Relaxed crystal structures

LiNdSe2 (P-3m1), relaxed in r2SCAN+rVV10:
{"group": "P-3m1", "cell": {"a": 4.117, "c": 6.808}, "sites": [["Nd", "1a", 0, 0, 0], ["Li", "1b", 0, 0, 0.5], ["Se", "2d", "1/3", "2/3", 0.2581]]}

NaNdSe2 (P-3m1), relaxed in r2SCAN+rVV10:
{"group": "P-3m1", "cell": {"a": 4.192, "c": 7.228}, "sites": [["Nd", "1a", 0, 0, 0], ["Na", "1b", 0, 0, 0.5], ["Se", "2d", "1/3", "2/3", 0.2369]]}

Rb2NdScSe4 (R-3m), relaxed in r2SCAN+rVV10:
{"group": "R-3m", "cell": {"a": 4.178, "c": 47.329}, "sites": [["Nd", "3a", 0, 0, 0], ["Sc", "3b", 0, 0, 0.5], ["Rb", "6c", 0, 0, 0.2473], ["Se", "6c", 0, 0, 0.1369], ["Se", "6c", 0, 0, 0.369]]}

Rb2NdScSe4 (P-3m1), relaxed in r2SCAN+rVV10:
{"group": "P-3m1", "cell": {"a": 4.17, "c": 15.808}, "sites": [["Nd", "1a", 0, 0, 0], ["Sc", "1b", 0, 0, 0.5], ["Rb", "2d", "2/3", "1/3", 0.2581], ["Se", "2d", "1/3", "2/3", 0.1069], ["Se", "2d", "1/3", "2/3", 0.4106]]}

Rb2NdScSe4 (R-3m), relaxed in r2SCAN+rVV10:
{"group": "R-3m", "cell": {"a": 4.159, "c": 48.052}, "sites": [["Sc", "3a", 0, 0, 0], ["Nd", "3b", 0, 0, 0.5], ["Rb", "6c", 0, 0, 0.0816], ["Se", "6c", 0, 0, 0.3631], ["Se", "6c", 0, 0, 0.2019]]}

Rb2NdScSe4 (R3m), relaxed in r2SCAN+rVV10:
{"group": "R3m", "cell": {"a": 4.165, "c": 47.728}, "sites": [["Sc", "3a", 0, 0, 0], ["Nd", "3a", 0, 0, 0.8344], ["Rb", "3a", 0, 0, 0.0823], ["Rb", "3a", 0, 0, 0.5867], ["Se", "3a", 0, 0, 0.6967], ["Se", "3a", 0, 0, 0.4655], ["Se", "3a", 0, 0, 0.2031], ["Se", "3a", 0, 0, 0.3037]]}
